Relaxed surfaces of TaAl (Cmmm)

Miller indices refer to the conventional cell with roughly a = 3.8 Å, b = 4.2 Å, c = 4.2 Å. A slab's termination, or an adsorbate's site, needn't be the most stable one. Unless it was free, the lattice is the bulk crystal's, which may come from another functional.

A (111) slab with CO added as an adsorbate (Al8COTa8), relaxed in RPBE with the first 8 atoms held:
18
Lattice="-5.6982 0 0 -2.7471 -5.0891 0 0 0 21.9798" pbc="T T F"
Al -4.211 -2.483 6.018
Al -1.362 -2.483 6.018
Ta -5.609 -5.033 6.315
Ta -2.759 -5.033 6.315
Ta -5.585 -1.604 8.535
Ta -2.736 -1.604 8.535
Al -6.976 -4.137 8.573
Al -4.127 -4.137 8.573
Ta -5.488 -3.176 10.917
Ta -2.636 -3.205 10.931
Al -4.124 -0.652 10.904
Al -1.252 -0.664 10.928
Ta -8.24 -4.795 13.198
Ta -5.348 -4.796 13.284
Al -4.044 -2.21 13.34
Al -6.877 -2.295 13.391
C -4.437 -4.638 15.164
O -3.974 -4.591 16.244
